Relaxed surfaces of Ca2LaGeN (P4/mmm)

Miller indices refer to the conventional cell with roughly a = 4.8 Å, c = 5.0 Å. A slab's termination, or an adsorbate's site, needn't be the most stable one. Unless it was free, the lattice is the bulk crystal's, which may come from another functional.

A (110) slab (10 Ca, 5 Ge, 5 La and 5 N atoms), relaxed in r2SCAN with the first 13 atoms held:
25
Lattice="5.0133 0 0 0 6.7907 0 0 0 32.6168" pbc="T T F"
La 0 0 12.913
N 2.507 0 12.913
Ge 0 3.395 12.913
Ca 2.507 1.698 14.611
Ca 2.507 5.093 14.611
Ge 0 0 16.308
La 0 3.395 16.308
N 2.507 3.395 16.308
Ca 2.507 1.698 18.006
Ca 2.507 5.093 18.006
La 0 0 19.704
N 2.507 0 19.704
Ge 0 3.395 19.704
Ca 2.507 1.153 8.351
N 2.507 3.191 9.476
La 0 3.512 9.483
Ge 0 0.151 9.72
Ca 2.507 5.292 10.993
Ca 2.507 1.917 11.436
Ca 2.507 1.917 21.18
Ca 2.507 5.292 21.624
Ge 0 0.151 22.896
N 2.507 3.191 23.141
La 0 3.512 23.134
Ca 2.507 1.153 24.266

A (110) slab (10 Ca, 5 Ge, 5 La and 5 N atoms), relaxed in r2SCAN with the first 10 atoms held:
25
Lattice="5.0133 0 0 0 6.7907 0 0 0 30.9191" pbc="T T F"
La 0 0 12.913
N 2.507 0 12.913
Ge 0 3.395 12.913
Ca 2.507 1.698 14.611
Ca 2.507 5.093 14.611
Ge 0 0 16.308
La 0 3.395 16.308
N 2.507 3.395 16.308
Ca 2.507 1.698 18.006
Ca 2.507 5.093 18.006
Ca 2.507 1.707 7.842
Ca 2.507 5.084 7.842
N 2.507 3.395 9.414
Ge 0 0 9.476
La 0 3.395 9.696
Ca 2.507 1.676 11.236
Ca 2.507 5.114 11.236
Ge 0 3.395 19.532
La 0 0 19.646
N 2.507 0 19.605
Ca 2.507 1.654 21.516
Ca 2.507 5.137 21.516
Ge 0 0 22.609
N 2.507 3.395 22.968
La 0 3.395 23.297

A (001) slab (6 Ca, 3 Ge, 3 La and 3 N atoms), relaxed in r2SCAN with the first 5 atoms held:
15
Lattice="4.8018 0 0 0 4.8018 0 0 0 28.1733" pbc="T T F"
La 0 0 12.833
Ge 2.401 2.401 12.833
N 0 0 15.34
Ca 2.401 0 15.34
Ca 0 2.401 15.34
La 0 0 7.87
Ge 2.401 2.401 8.205
N 0 0 10.231
Ca 2.401 0 10.323
Ca 0 2.401 10.323
La 0 0 17.889
Ge 2.401 2.401 17.947
N 0 0 20.23
Ca 2.401 0 20.369
Ca 0 2.401 20.369

A (101) slab (16 Ca, 8 Ge, 8 La and 8 N atoms), relaxed in r2SCAN with the first 16 atoms held:
40
Lattice="6.9419 0 0 0 9.6035 0 0 0 29.5109" pbc="T T F"
N 2.109 0 13.022
Ca 2.109 2.401 13.022
Ge 5.58 2.401 13.022
N 2.109 4.802 13.022
Ca 2.109 7.203 13.022
Ge 5.58 7.203 13.022
Ca 0.449 0 14.755
La 3.92 0 14.755
Ca 0.449 4.802 14.755
La 3.92 4.802 14.755
N 5.73 0 16.489
Ge 2.259 2.401 16.489
Ca 5.73 2.401 16.489
N 5.73 4.802 16.489
Ge 2.259 7.203 16.489
Ca 5.73 7.203 16.489
La 3.165 4.802 8.153
Ca 0.941 0 8.353
N 4.974 4.802 9.306
Ca 5.457 2.359 9.408
Ca 5.457 7.244 9.408
N 5.876 0 9.509
Ge 2 2.46 9.784
Ge 2 7.143 9.784
Ca 3.629 0 11.049
La 0.396 4.802 11.239
Ca 3.88 4.802 11.398
La 0.114 0 11.501
La 0.784 4.802 18.01
Ca 3.959 0 18.113
La 0.501 0 18.272
Ca 4.211 4.802 18.462
Ge 5.84 2.342 19.727
Ge 5.84 7.262 19.727
N 1.964 4.802 20.002
Ca 2.382 2.442 20.103
Ca 2.382 7.161 20.103
N 2.865 0 20.205
Ca 6.898 4.802 21.158
La 4.674 0 21.358

A (100) slab (12 Ca, 6 Ge, 6 La and 6 N atoms), relaxed in r2SCAN:
30
Lattice="4.8018 0 0 0 10.0266 0 0 0 30.0453" pbc="T T F"
N 0 7.296 7.979
La 0 5.238 8.101
Ca 2.401 7.996 8.11
Ca 0 1.953 10.147
Ge 2.401 5.106 10.144
Ca 0 7.932 10.293
Ge 2.401 9.949 10.57
N 0 2.428 12.49
Ca 2.401 2.502 12.452
La 0 4.994 12.458
N 0 7.494 12.679
Ca 2.401 7.459 12.654
La 0 9.987 12.88
Ge 2.401 4.941 14.839
Ca 0 2.478 14.968
Ca 0 7.492 15.077
Ge 2.401 9.954 15.206
La 0 4.974 17.165
Ca 2.401 2.446 17.391
N 0 2.481 17.367
N 0 7.441 17.555
Ca 2.401 7.515 17.593
La 0 10.007 17.587
Ge 2.401 4.936 19.475
Ca 0 2.919 19.752
Ge 2.401 0.092 19.902
Ca 0 6.967 19.899
La 0 0.225 21.944
Ca 2.401 2.983 21.936
N 0 2.283 22.067
